Relaxed point defects in B (Pnnm)

Each is one defect in a periodic cell, named by the atoms that it adds and removes. Nearby atoms may have rearranged, and its site needn't be the most stable one. Unless it was free, the lattice is the bulk crystal's, which may come from another functional.

C in place of one B atom (B111C, charge -1), loosely relaxed in r2SCAN:
112
Lattice="10.0631 0 0 5.0315 -5.5995 -6.9355 5.0315 5.5995 -6.9355" pbc="T T T"
B 18.375 0.496 -11.9
B 11.835 -0.556 -11.843
B 16.831 -0.541 -11.837
B 13.362 0.516 -11.84
B 8.351 -1.244 -11.271
B 13.415 -1.235 -11.257
B 11.772 1.207 -11.261
B 16.811 1.268 -11.337
B 9.272 0.062 -10.48
B 8.346 1.548 -10.52
B 9.21 -2.682 -10.419
B 14.241 -2.695 -10.43
B 11.853 -1.539 -10.397
B 10.913 -0.065 -10.421
B 15.951 0.014 -10.403
B 14.288 0.057 -10.395
B 13.32 1.516 -10.407
B 10.917 2.683 -10.356
B 15.956 2.709 -10.422
B 16.865 -1.461 -10.331
B 15.944 -2.855 -10.235
B 16.874 1.346 -9.654
B 8.39 -1.172 -9.556
B 13.414 -1.234 -9.507
B 11.773 1.202 -9.533
B 8.431 0.633 -9.09
B 11.808 -0.538 -8.965
B 6.91 -0.259 -9.012
B 13.358 0.515 -8.965
B 10.813 -3.303 -8.38
B 9.266 -2.267 -8.38
B 10.827 2.267 -8.375
B 15.867 2.319 -8.441
B 9.296 3.322 -8.374
B 14.322 3.325 -8.374
B 15.859 -3.256 -8.32
B 14.348 -2.24 -8.307
B 9.232 -4.026 -7.803
B 14.276 -4.024 -7.799
B 10.846 -1.557 -7.808
B 14.293 1.541 -7.842
B 9.248 1.559 -7.839
B 5.836 4.025 -7.805
B 10.875 4.011 -7.789
B 5.845 -1.513 -7.519
C 6.663 -0.12 -7.474
B 5.839 1.193 -7.104
B 10.798 -4.319 -6.952
B 8.193 0.002 -6.974
B 6.728 2.722 -6.982
B 11.716 5.48 -6.963
B 8.4 -5.505 -6.935
B 13.427 -5.513 -6.88
B 5.768 -4.323 -6.924
B 8.346 -2.772 -6.911
B 11.734 -2.829 -6.942
B 13.393 -2.764 -6.904
B 9.26 -1.289 -6.94
B 11.715 -0.115 -6.911
B 13.424 0.078 -6.862
B 10.776 1.262 -6.944
B 11.749 2.726 -6.935
B 8.377 2.819 -6.949
B 13.417 2.797 -6.94
B 9.321 4.303 -6.924
B 14.349 4.29 -6.92
B 6.69 5.479 -6.927
B 6.689 -2.834 -6.834
B 14.353 -1.309 -6.81
B 14.263 -4.068 -6.077
B 9.251 -4.035 -6.066
B 10.839 -1.557 -6.066
B 9.217 1.537 -6.081
B 14.322 1.514 -6.095
B 5.859 3.974 -6.069
B 10.878 4.006 -6.054
B 5.791 -1.662 -5.844
B 5.833 2.171 -5.562
B 10.831 -3.315 -5.519
B 9.277 -2.285 -5.493
B 10.831 2.252 -5.497
B 4.288 3.264 -5.503
B 9.3 3.294 -5.494
B 5.746 -3.386 -5.434
B 4.235 -2.364 -5.427
B 11.804 -0.501 -4.905
B 8.26 0.485 -4.931
B 13.353 0.526 -4.891
B 6.691 -0.624 -4.83
B 3.312 -1.222 -4.312
B 8.324 -1.241 -4.307
B 6.708 1.184 -4.344
B 11.758 1.263 -4.328
B 4.19 -2.663 -3.511
B 9.2 -2.687 -3.483
B 11.82 -1.496 -3.474
B 9.223 0.04 -3.485
B 10.878 -0.024 -3.467
B 3.255 1.53 -3.462
B 8.278 1.515 -3.495
B 6.808 -1.532 -3.379
B 5.854 -0.057 -3.403
B 4.199 0.043 -3.443
B 5.896 2.675 -3.424
B 3.305 -1.232 -2.587
B 8.368 -1.224 -2.569
B 6.74 1.228 -2.595
B 11.76 1.242 -2.584
B 1.724 -0.518 -2.024
B 6.793 -0.511 -1.977
B 3.269 0.525 -2.019
B 8.337 0.547 -2.032

C in place of one B atom (B279C, charge +1), relaxed in r2SCAN:
280
Lattice="-10.0631 5.5995 6.9355 -10.0631 5.5995 -6.9355 -5.0315 -11.1991 6.9355" pbc="T T T"
B -11.808 6.121 -4.918
B -11.768 4.374 -4.34
B -13.387 6.829 -4.338
B -11.833 1.523 -3.475
B -9.208 2.688 -3.469
B -10.917 2.914 -3.475
B -5.887 2.908 -3.47
B -13.321 4.085 -3.471
B -8.293 4.083 -3.467
B -10.888 5.643 -3.47
B -13.385 1.233 -2.606
B -8.356 1.227 -2.599
B -11.769 4.372 -2.6
B -13.387 6.828 -2.599
B -13.331 -0.495 -2.054
B -11.809 0.522 -2.035
B -6.778 0.518 -2.02
B -13.346 5.077 -2.021
B -11.808 6.119 -2.023
B -9.3 2.276 -1.452
B -14.314 2.259 -1.449
B -4.263 2.281 -1.448
B -15.855 3.303 -1.449
B -10.835 3.317 -1.45
B -14.324 7.879 -1.448
B -9.267 -1.564 -0.871
B -15.894 1.549 -0.871
B -10.889 1.564 -0.867
B -5.841 1.57 -0.87
B -14.281 4.012 -0.87
B -9.258 4.023 -0.87
B -15.902 7.168 -0.87
B -14.268 -1.527 -0.847
B -14.346 -4.302 0
B -13.408 -2.835 0
B -11.758 -2.758 0
B -8.382 -2.837 0
B -15.846 -1.28 -0.001
B -10.835 -1.287 0
B -5.779 -1.281 0
C -13.449 -0.101 0.034
B -8.408 -0.109 0.001
B -3.371 -0.109 0.001
B -16.759 0.11 0
B -11.81 0.08 -0.002
B -6.697 0.111 -0.001
B -1.665 0.109 -0.001
B -14.325 1.253 0.008
B -9.337 1.275 0
B -4.287 1.284 0
B -13.399 2.742 0.002
B -8.382 2.746 -0.001
B -16.773 2.827 0
B -11.752 2.84 0.002
B -6.727 2.838 0
B -15.833 4.302 0
B -10.809 4.313 0
B -13.432 5.485 0.001
B -16.749 5.7 -0.002
B -11.724 5.706 -0.001
B -14.349 6.879 0
B -18.434 8.359 0
B -16.783 8.439 0
B -14.273 -1.534 0.843
B -15.9 -4.018 0.87
B -10.876 -4.028 0.871
B -9.267 -1.564 0.871
B -4.225 -1.569 0.87
B -15.896 1.551 0.875
B -10.887 1.565 0.869
B -5.841 1.57 0.87
B -14.282 4.014 0.871
B -9.257 4.023 0.87
B -15.902 7.168 0.87
B -19.316 9.63 0.87
B -9.299 -3.316 1.448
B -4.265 -3.314 1.443
B -5.804 -2.28 1.447
B -4.263 2.281 1.448
B -15.857 3.306 1.45
B -19.353 7.882 1.448
B -14.325 7.879 1.448
B -20.894 8.92 1.448
B -14.32 -3.319 1.453
B -15.871 -2.268 1.452
B -10.837 -2.282 1.451
B -14.316 2.267 1.455
B -9.299 2.277 1.452
B -10.834 3.318 1.451
B -13.347 -6.119 2.02
B -11.808 -5.082 2.021
B -6.781 -5.08 2.017
B -18.384 -0.52 2.022
B -13.322 -0.481 2.044
B -8.319 -0.519 2.022
B -3.284 -0.517 2.018
B -16.845 0.517 2.026
B -11.8 0.528 2.039
B -6.778 0.517 2.021
B -18.377 5.077 2.019
B -13.346 5.078 2.021
B -16.838 6.116 2.02
B -11.808 6.12 2.023
B -11.771 -6.829 2.598
B -13.384 -4.372 2.599
B -8.359 -4.372 2.597
B -3.326 -4.368 2.59
B -16.806 -1.225 2.6
B -11.763 -1.222 2.599
B -6.74 -1.229 2.598
B -18.421 1.227 2.599
B -13.382 1.24 2.609
B -8.356 1.227 2.6
B -16.8 4.368 2.598
B -11.769 4.372 2.601
B -18.417 6.826 2.596
B -13.387 6.828 2.599
B -4.179 -2.904 3.447
B -8.295 -7.116 3.466
B -14.268 -5.642 3.467
B -10.89 -5.559 3.469
B -9.238 -5.643 3.467
B -5.862 -5.557 3.463
B -4.209 -5.638 3.459
B -16.863 -4.082 3.464
B -11.834 -4.086 3.47
B -6.805 -4.083 3.465
B -19.273 -2.91 3.469
B -14.235 -2.912 3.47
B -9.207 -2.91 3.468
B -15.949 -2.685 3.468
B -10.915 -2.697 3.476
B -5.889 -2.691 3.464
B -18.358 -1.517 3.469
B -13.323 -1.517 3.468
B -8.292 -1.518 3.469
B -20.954 0.041 3.467
B -19.302 -0.043 3.469
B -15.925 0.044 3.47
B -14.272 -0.035 3.471
B -10.883 0.041 3.476
B -9.233 -0.043 3.473
B -5.857 0.04 3.468
B -4.204 -0.042 3.467
B -16.868 1.517 3.471
B -11.831 1.525 3.479
B -6.801 1.514 3.468
B -19.271 2.689 3.47
B -14.244 2.698 3.492
B -9.207 2.688 3.472
B -20.979 2.903 3.457
B -15.953 2.91 3.471
B -10.916 2.916 3.475
B -5.887 2.908 3.467
B -18.355 4.082 3.467
B -13.322 4.086 3.472
B -8.293 4.083 3.468
B -20.948 5.639 3.464
B -19.297 5.556 3.464
B -15.92 5.64 3.468
B -14.267 5.558 3.469
B -10.888 5.644 3.47
B -16.865 7.113 3.467
B -11.772 -6.83 4.338
B -6.742 -6.825 4.335
B -13.388 -4.373 4.338
B -8.358 -4.372 4.336
B -16.803 -1.228 4.339
B -11.771 -1.228 4.339
B -6.736 -1.232 4.338
B -18.422 1.228 4.339
B -13.389 1.232 4.346
B -8.353 1.227 4.34
B -21.83 4.374 4.335
B -16.803 4.371 4.338
B -11.768 4.375 4.34
B -13.387 6.83 4.339
B -13.35 -6.121 4.916
B -8.32 -6.12 4.914
B -11.81 -5.083 4.917
B -6.781 -5.083 4.91
B -18.382 -0.52 4.916
B -13.351 -0.519 4.916
B -8.313 -0.522 4.917
B -21.871 0.518 4.914
B -16.844 0.52 4.918
B -11.808 0.522 4.919
B -6.775 0.516 4.916
B -18.382 5.08 4.914
B -13.347 5.084 4.918
B -11.808 6.123 4.918
B -4.256 -8.918 5.482
B -10.836 -7.883 5.487
B -5.807 -7.868 5.483
B -14.326 -3.318 5.487
B -9.292 -3.321 5.487
B -20.896 -2.284 5.487
B -15.866 -2.282 5.488
B -10.83 -2.285 5.489
B -19.362 2.283 5.488
B -14.328 2.286 5.492
B -9.29 2.283 5.488
B -20.9 3.317 5.485
B -15.867 3.32 5.489
B -10.83 3.32 5.488
B -5.836 -9.617 6.065
B -9.257 -7.173 6.065
B -15.903 -4.029 6.065
B -10.871 -4.031 6.065
B -19.319 -1.573 6.066
B -14.287 -1.572 6.065
B -9.249 -1.576 6.066
B -20.939 1.572 6.065
B -15.908 1.574 6.066
B -10.868 1.574 6.067
B -14.288 4.031 6.066
B -9.252 4.031 6.066
B -8.373 -8.442 6.936
B -6.718 -8.347 6.935
B -10.812 -6.886 6.935
B -13.435 -5.712 6.936
B -8.406 -5.715 6.936
B -11.727 -5.493 6.934
B -14.35 -4.318 6.935
B -9.318 -4.319 6.935
B -18.437 -2.844 6.935
B -16.786 -2.759 6.935
B -13.404 -2.843 6.935
B -11.751 -2.759 6.935
B -8.368 -2.85 6.935
B -20.873 -1.287 6.935
B -15.842 -1.283 6.935
B -10.804 -1.285 6.935
B -23.497 -0.104 6.936
B -18.469 -0.109 6.936
B -13.439 -0.11 6.938
B -8.398 -0.112 6.937
B -21.788 0.107 6.934
B -16.758 0.111 6.934
B -11.719 0.111 6.934
B -19.387 1.285 6.936
B -14.353 1.286 6.936
B -9.313 1.284 6.936
B -16.79 2.847 6.936
B -13.405 2.761 6.935
B -11.752 2.845 6.936
B -10.806 4.319 6.936
B -9.258 -7.173 7.806
B -15.904 -4.029 7.805
B -10.871 -4.031 7.805
B -19.319 -1.573 7.805
B -14.287 -1.573 7.803
B -9.25 -1.576 7.805
B -15.908 1.574 7.804
B -10.868 1.574 7.804
B -10.836 -7.883 8.383
B -14.326 -3.318 8.383
B -9.292 -3.321 8.383
B -20.896 -2.284 8.384
B -15.867 -2.282 8.382
B -10.83 -2.285 8.381
B -13.348 -0.518 8.95
B -13.35 -6.121 8.954
B -11.81 -5.084 8.954
B -18.383 -0.52 8.954
B -11.806 0.522 8.954
B -11.771 -6.83 9.533
B -13.388 -4.374 9.532
B -16.804 -1.229 9.531
B -11.769 -1.229 9.529
B -14.268 -5.642 10.404
B -16.863 -4.082 10.407
B -11.834 -4.086 10.4
B -19.273 -2.91 10.404
B -14.235 -2.913 10.398
B -15.949 -2.684 10.4
B -13.322 -1.52 10.393
B -11.77 -6.829 11.273
B -13.384 -4.371 11.271
B -13.347 -6.118 11.85

C in place of one B atom (B279C, atomic moments summing to 0.7 μB), relaxed in r2SCAN:
280
Lattice="-10.0631 5.5995 6.9355 -10.0631 5.5995 -6.9355 -5.0315 -11.1991 6.9355" pbc="T T T"
B -11.807 6.121 -4.916
B -11.768 4.37 -4.333
B -13.387 6.826 -4.336
B -9.214 2.693 -3.462
B -10.926 2.901 -3.45
B -5.89 2.91 -3.468
B -13.321 4.077 -3.463
B -8.297 4.087 -3.466
B -10.888 5.644 -3.469
B -11.846 1.508 -3.443
B -13.41 1.189 -2.59
B -8.362 1.228 -2.594
B -11.768 4.372 -2.594
B -13.385 6.826 -2.598
B -13.409 -0.597 -2.092
B -11.86 0.482 -2.008
B -6.783 0.521 -2.016
B -13.344 5.071 -2.016
B -11.808 6.119 -2.023
B -14.296 2.21 -1.401
B -9.31 2.274 -1.445
B -4.264 2.283 -1.449
B -15.836 3.283 -1.439
B -10.842 3.311 -1.439
B -14.323 7.88 -1.45
B -14.303 -1.597 -1.006
B -9.276 -1.558 -0.871
B -5.841 1.571 -0.869
B -14.272 3.995 -0.861
B -9.26 4.023 -0.87
B -15.9 7.17 -0.869
B -15.871 1.532 -0.845
B -10.906 1.555 -0.85
B -13.42 -2.823 -0.06
B -15.833 -1.292 -0.071
B -14.348 -4.307 -0.008
B -11.768 -2.76 -0.014
B -8.386 -2.83 -0.001
B -10.849 -1.282 0
B -5.781 -1.279 0.009
B -8.412 -0.108 0.005
B -3.371 -0.107 0.001
B -11.85 0.066 -0.002
B -6.7 0.112 0.008
B -1.66 0.112 0.012
B -9.339 1.276 0.006
B -4.287 1.285 0
B -13.397 2.743 0.038
B -8.382 2.748 -0.002
B -16.768 2.82 0.007
B -11.751 2.837 0.023
B -6.726 2.838 -0.002
B -15.832 4.302 -0.002
B -10.809 4.313 0.004
B -13.433 5.485 -0.004
B -16.749 5.698 -0.007
B -11.724 5.707 0.004
B -14.349 6.879 -0.002
B -18.433 8.361 0.006
B -16.781 8.44 -0.001
B -14.301 1.24 0.118
C -13.414 -0.04 0.436
B -14.289 -1.539 0.706
B -15.903 -4.018 0.862
B -10.881 -4.022 0.866
B -9.275 -1.559 0.871
B -4.226 -1.566 0.878
B -15.896 1.556 0.9
B -10.872 1.568 0.895
B -5.84 1.572 0.871
B -14.287 4.029 0.879
B -9.253 4.026 0.869
B -15.903 7.168 0.87
B -19.314 9.632 0.876
B -14.323 -3.281 1.421
B -9.305 -3.311 1.446
B -15.846 -2.254 1.413
B -10.846 -2.27 1.447
B -4.262 2.283 1.447
B -14.326 7.879 1.445
B -4.266 -3.311 1.455
B -5.804 -2.28 1.456
B -14.324 2.316 1.505
B -9.292 2.283 1.454
B -15.867 3.323 1.456
B -10.825 3.323 1.459
B -19.354 7.885 1.455
B -20.894 8.919 1.455
B -13.349 -6.115 2.019
B -11.812 -5.078 2.015
B -6.786 -5.08 2.014
B -18.374 -0.515 2.016
B -8.32 -0.518 2.03
B -3.284 -0.519 2.025
B -16.837 0.524 2.024
B -6.778 0.517 2.025
B -18.382 5.08 2.024
B -13.351 5.077 2.028
B -16.844 6.12 2.024
B -11.816 6.111 2.013
B -13.258 -0.361 2.054
B -11.726 0.596 2.111
B -11.772 -6.825 2.596
B -13.388 -4.363 2.584
B -8.361 -4.368 2.595
B -3.323 -4.372 2.595
B -16.787 -1.218 2.584
B -11.739 -1.185 2.608
B -6.737 -1.231 2.605
B -18.418 1.23 2.597
B -8.352 1.228 2.608
B -16.804 4.374 2.603
B -11.771 4.368 2.606
B -18.424 6.827 2.603
B -13.392 6.825 2.595
B -13.347 1.31 2.675
B -4.209 -5.655 3.417
B -5.861 -5.566 3.448
B -14.235 -2.881 3.408
B -13.32 -1.483 3.423
B -8.298 -7.115 3.455
B -14.268 -5.633 3.463
B -10.892 -5.552 3.464
B -9.24 -5.64 3.463
B -16.861 -4.079 3.462
B -11.837 -4.075 3.462
B -6.801 -4.087 3.467
B -19.264 -2.906 3.464
B -9.208 -2.906 3.468
B -4.17 -2.919 3.451
B -15.943 -2.684 3.46
B -10.917 -2.685 3.474
B -5.88 -2.7 3.48
B -18.346 -1.515 3.461
B -8.286 -1.518 3.476
B -20.95 0.042 3.463
B -19.297 -0.042 3.464
B -14.255 -0.002 3.466
B -9.22 -0.04 3.492
B -5.852 0.038 3.471
B -4.201 -0.046 3.472
B -15.912 0.059 3.465
B -10.864 0.061 3.526
B -16.867 1.524 3.473
B -6.793 1.515 3.472
B -19.275 2.693 3.472
B -14.239 2.708 3.508
B -9.198 2.693 3.48
B -20.988 2.907 3.458
B -15.951 2.916 3.479
B -10.9 2.935 3.516
B -5.879 2.908 3.468
B -18.359 4.084 3.472
B -13.324 4.094 3.486
B -8.284 4.08 3.466
B -20.96 5.632 3.483
B -19.306 5.556 3.473
B -15.924 5.646 3.473
B -14.271 5.561 3.473
B -10.89 5.644 3.462
B -16.871 7.119 3.471
B -11.802 1.546 3.552
B -11.772 -6.823 4.335
B -6.745 -6.839 4.315
B -13.39 -4.356 4.326
B -8.353 -4.373 4.334
B -16.79 -1.222 4.329
B -11.773 -1.224 4.338
B -6.726 -1.237 4.344
B -18.42 1.23 4.337
B -8.342 1.231 4.348
B -21.859 4.354 4.315
B -16.805 4.376 4.344
B -11.768 4.385 4.346
B -13.387 6.833 4.335
B -13.383 1.251 4.385
B -13.349 -6.112 4.912
B -8.315 -6.123 4.908
B -11.813 -5.076 4.909
B -6.773 -5.093 4.906
B -18.375 -0.519 4.91
B -13.354 -0.521 4.906
B -8.299 -0.523 4.926
B -21.876 0.52 4.908
B -16.84 0.524 4.916
B -6.766 0.515 4.919
B -18.385 5.084 4.919
B -13.347 5.092 4.925
B -11.811 6.123 4.909
B -11.812 0.514 4.958
B -5.816 -7.93 5.441
B -10.835 -7.882 5.485
B -14.321 -3.315 5.475
B -9.289 -3.322 5.485
B -20.893 -2.282 5.486
B -15.862 -2.282 5.476
B -10.829 -2.286 5.484
B -19.364 2.288 5.486
B -14.327 2.293 5.51
B -9.287 2.287 5.497
B -20.908 3.316 5.479
B -15.868 3.324 5.497
B -10.823 3.328 5.5
B -5.853 -9.648 6.062
B -9.257 -7.172 6.062
B -15.903 -4.028 6.055
B -10.87 -4.029 6.061
B -19.316 -1.572 6.062
B -14.284 -1.572 6.053
B -9.245 -1.577 6.065
B -20.939 1.573 6.061
B -15.907 1.578 6.072
B -10.863 1.58 6.084
B -14.289 4.034 6.076
B -9.25 4.035 6.073
B -8.374 -8.439 6.933
B -6.722 -8.356 6.916
B -10.811 -6.885 6.931
B -13.435 -5.711 6.924
B -8.401 -5.712 6.929
B -11.726 -5.492 6.932
B -6.692 -5.503 6.892
B -14.35 -4.318 6.925
B -9.317 -4.32 6.931
B -8.363 -2.852 6.934
B -18.436 -2.843 6.932
B -16.784 -2.759 6.925
B -13.405 -2.845 6.925
B -11.751 -2.759 6.93
B -20.869 -1.284 6.931
B -15.841 -1.284 6.924
B -10.802 -1.284 6.928
B -23.494 -0.101 6.936
B -18.468 -0.104 6.933
B -8.398 -0.111 6.937
B -21.787 0.108 6.931
B -16.757 0.111 6.931
B -11.719 0.111 6.918
B -19.388 1.289 6.932
B -14.352 1.286 6.948
B -9.313 1.286 6.944
B -16.793 2.849 6.942
B -13.405 2.764 6.947
B -11.75 2.846 6.944
B -10.805 4.321 6.944
B -13.435 -0.109 6.965
B -9.254 -7.17 7.802
B -15.904 -4.031 7.793
B -10.87 -4.03 7.8
B -19.318 -1.572 7.8
B -14.289 -1.578 7.785
B -9.247 -1.577 7.802
B -15.91 1.576 7.808
B -10.867 1.574 7.816
B -10.833 -7.882 8.381
B -14.328 -3.326 8.37
B -9.291 -3.321 8.38
B -20.895 -2.282 8.381
B -15.866 -2.285 8.371
B -10.826 -2.282 8.374
B -13.344 -6.128 8.949
B -11.809 -5.086 8.948
B -18.387 -0.514 8.947
B -13.334 -0.51 8.919
B -11.797 0.528 8.967
B -11.766 -6.831 9.53
B -13.389 -4.385 9.518
B -16.812 -1.229 9.517
B -11.76 -1.229 9.508
B -13.321 -1.533 10.33
B -14.268 -5.651 10.392
B -16.871 -4.085 10.387
B -11.838 -4.087 10.392
B -19.276 -2.907 10.397
B -14.248 -2.919 10.364
B -15.956 -2.697 10.377
B -11.766 -6.827 11.27
B -13.396 -4.38 11.255
B -13.347 -6.119 11.845
B -14.358 -3.349 12.383

C in place of one B atom (B111C, charge +1), relaxed in HSE06:
112
Lattice="10.0631 0 0 5.0315 -5.5995 -6.9355 5.0315 5.5995 -6.9355" pbc="T T T"
B 16.84 -0.523 -11.851
B 11.809 -0.526 -11.847
B 13.354 0.523 -11.847
B 18.39 0.528 -11.85
B 8.357 -1.225 -11.277
B 13.385 -1.224 -11.273
B 11.777 1.224 -11.276
B 16.805 1.228 -11.284
B 9.206 -2.689 -10.415
B 14.24 -2.673 -10.403
B 11.835 -1.52 -10.403
B 16.87 -1.525 -10.414
B 9.241 0.044 -10.41
B 10.892 -0.043 -10.409
B 14.268 0.046 -10.408
B 15.921 -0.04 -10.414
B 8.297 1.53 -10.414
B 13.323 1.523 -10.407
B 10.926 2.685 -10.401
B 15.952 2.689 -10.424
B 8.359 -1.22 -9.539
B 13.384 -1.216 -9.536
B 11.773 1.225 -9.54
B 16.81 1.231 -9.549
B 6.796 -0.495 -8.994
B 11.801 -0.52 -8.966
B 8.32 0.525 -8.977
B 13.35 0.521 -8.969
B 10.828 -3.311 -8.373
B 15.874 -3.317 -8.381
B 9.286 -2.28 -8.378
B 14.316 -2.262 -8.38
B 10.828 2.28 -8.381
B 15.878 2.257 -8.376
B 9.292 3.321 -8.379
B 14.333 3.305 -8.377
B 9.252 -4.024 -7.808
B 14.29 -4.012 -7.809
B 10.855 -1.563 -7.812
B 5.857 -1.531 -7.787
B 9.239 1.57 -7.806
B 14.3 1.552 -7.81
B 5.848 4.008 -7.811
B 10.875 4.019 -7.812
B 8.403 -5.49 -6.942
B 13.435 -5.496 -6.948
B 5.778 -4.309 -6.938
B 10.804 -4.317 -6.938
B 6.719 -2.839 -6.938
B 8.37 -2.763 -6.937
B 11.744 -2.829 -6.937
B 13.405 -2.747 -6.938
B 9.29 -1.283 -6.936
B 14.338 -1.277 -6.938
C 6.668 -0.119 -6.899
B 11.717 -0.114 -6.932
B 8.313 0.086 -6.943
B 13.429 0.118 -6.941
B 5.803 1.243 -6.93
B 10.791 1.272 -6.939
B 6.728 2.743 -6.936
B 11.75 2.743 -6.938
B 8.377 2.841 -6.937
B 13.414 2.824 -6.938
B 9.323 4.318 -6.938
B 14.359 4.309 -6.939
B 6.693 5.486 -6.932
B 11.722 5.487 -6.929
B 9.252 -4.025 -6.064
B 14.288 -4.014 -6.064
B 10.855 -1.564 -6.065
B 5.85 -1.541 -6.095
B 9.24 1.57 -6.065
B 14.297 1.555 -6.059
B 5.845 4.01 -6.067
B 10.874 4.018 -6.069
B 5.812 -3.322 -5.494
B 10.831 -3.315 -5.501
B 4.254 -2.267 -5.495
B 9.289 -2.284 -5.496
B 5.814 2.261 -5.494
B 10.83 2.276 -5.495
B 4.269 3.305 -5.499
B 9.295 3.319 -5.497
B 6.808 -0.476 -4.891
B 11.802 -0.518 -4.907
B 8.331 0.535 -4.894
B 13.35 0.524 -4.906
B 3.319 -1.217 -4.336
B 8.362 -1.216 -4.335
B 6.748 1.24 -4.327
B 11.77 1.224 -4.338
B 4.176 -2.675 -3.48
B 9.208 -2.69 -3.471
B 6.806 -1.522 -3.473
B 11.836 -1.521 -3.47
B 4.205 0.047 -3.469
B 5.858 -0.036 -3.468
B 9.243 0.045 -3.461
B 10.893 -0.044 -3.464
B 3.26 1.523 -3.469
B 8.299 1.532 -3.455
B 10.927 2.684 -3.467
B 5.887 2.692 -3.432
B 3.325 -1.224 -2.599
B 8.356 -1.226 -2.599
B 6.742 1.229 -2.593
B 11.779 1.224 -2.602
B 1.746 -0.529 -2.027
B 6.771 -0.527 -2.03
B 3.29 0.521 -2.029
B 8.323 0.524 -2.024

C in place of one B atom (B111C, atomic moments summing to 0.7 μB), relaxed in HSE06:
112
Lattice="10.0631 0 0 5.0315 -5.5995 -6.9355 5.0315 5.5995 -6.9355" pbc="T T T"
B 16.855 -0.511 -11.881
B 13.344 0.525 -11.852
B 11.798 -0.516 -11.846
B 18.399 0.539 -11.843
B 8.364 -1.22 -11.295
B 13.375 -1.226 -11.28
B 11.77 1.232 -11.285
B 16.805 1.226 -11.283
B 16.871 -1.529 -10.471
B 15.921 -0.053 -10.453
B 10.919 2.705 -10.466
B 9.2 -2.683 -10.404
B 14.247 -2.668 -10.379
B 11.828 -1.507 -10.401
B 9.229 0.04 -10.392
B 10.885 -0.032 -10.405
B 14.266 0.043 -10.424
B 8.283 1.519 -10.388
B 13.324 1.526 -10.411
B 15.961 2.678 -10.43
B 8.33 -1.233 -9.554
B 13.381 -1.218 -9.547
B 11.773 1.241 -9.545
B 16.785 1.193 -9.537
B 6.717 -0.592 -9.024
B 11.806 -0.51 -8.967
B 8.272 0.491 -8.956
B 13.358 0.521 -8.977
B 10.828 -3.309 -8.364
B 15.833 -3.346 -8.41
B 9.279 -2.278 -8.379
B 14.315 -2.317 -8.412
B 10.827 2.273 -8.385
B 9.292 3.311 -8.379
B 14.346 3.284 -8.375
B 15.893 2.214 -8.339
B 5.833 -1.587 -7.932
B 9.254 -4.024 -7.807
B 14.275 -4.039 -7.799
B 10.849 -1.561 -7.812
B 14.32 1.533 -7.789
B 9.227 1.559 -7.799
B 5.854 3.994 -7.81
B 10.877 4.014 -7.823
B 13.435 -5.498 -6.974
B 6.707 -2.826 -6.991
B 13.404 -2.75 -6.953
B 14.359 -1.285 -7.002
B 13.429 0.1 -6.971
B 8.404 -5.493 -6.944
B 5.774 -4.313 -6.945
B 10.803 -4.315 -6.931
B 8.362 -2.763 -6.947
B 11.742 -2.826 -6.935
B 9.28 -1.281 -6.934
B 11.718 -0.112 -6.947
B 8.283 0.073 -6.93
B 10.788 1.271 -6.941
B 6.729 2.746 -6.909
B 11.752 2.738 -6.944
B 8.38 2.837 -6.928
B 13.419 2.814 -6.938
B 9.325 4.314 -6.945
B 14.356 4.304 -6.949
B 6.694 5.489 -6.934
B 11.723 5.486 -6.905
B 5.825 1.237 -6.831
C 6.717 -0.041 -6.514
B 5.84 -1.548 -6.216
B 9.245 -4.021 -6.066
B 14.284 -4.017 -6.065
B 10.852 -1.561 -6.067
B 5.837 4.026 -6.068
B 10.876 4.014 -6.082
B 9.255 1.572 -6.049
B 14.296 1.559 -6.038
B 5.804 -3.288 -5.52
B 10.826 -3.309 -5.498
B 4.275 -2.256 -5.526
B 9.283 -2.275 -5.497
B 5.805 2.31 -5.452
B 10.835 2.271 -5.502
B 4.262 3.322 -5.501
B 9.301 3.322 -5.499
B 11.805 -0.526 -4.908
B 6.86 -0.374 -4.891
B 13.353 0.522 -4.908
B 8.392 0.589 -4.839
B 3.333 -1.224 -4.35
B 8.382 -1.192 -4.329
B 11.771 1.212 -4.343
B 6.776 1.3 -4.273
B 4.174 -2.688 -3.462
B 9.214 -2.687 -3.467
B 6.801 -1.496 -3.517
B 11.846 -1.531 -3.473
B 10.904 -0.053 -3.459
B 5.87 -0.011 -3.48
B 4.211 0.052 -3.476
B 3.257 1.521 -3.469
B 10.921 2.684 -3.485
B 9.257 0.054 -3.423
B 8.319 1.542 -3.404
B 5.885 2.704 -3.434
B 3.336 -1.226 -2.605
B 8.352 -1.233 -2.604
B 6.744 1.245 -2.567
B 11.775 1.216 -2.608
B 1.758 -0.541 -2.03
B 6.764 -0.536 -2.041
B 3.293 0.52 -2.033
B 8.312 0.508 -1.998
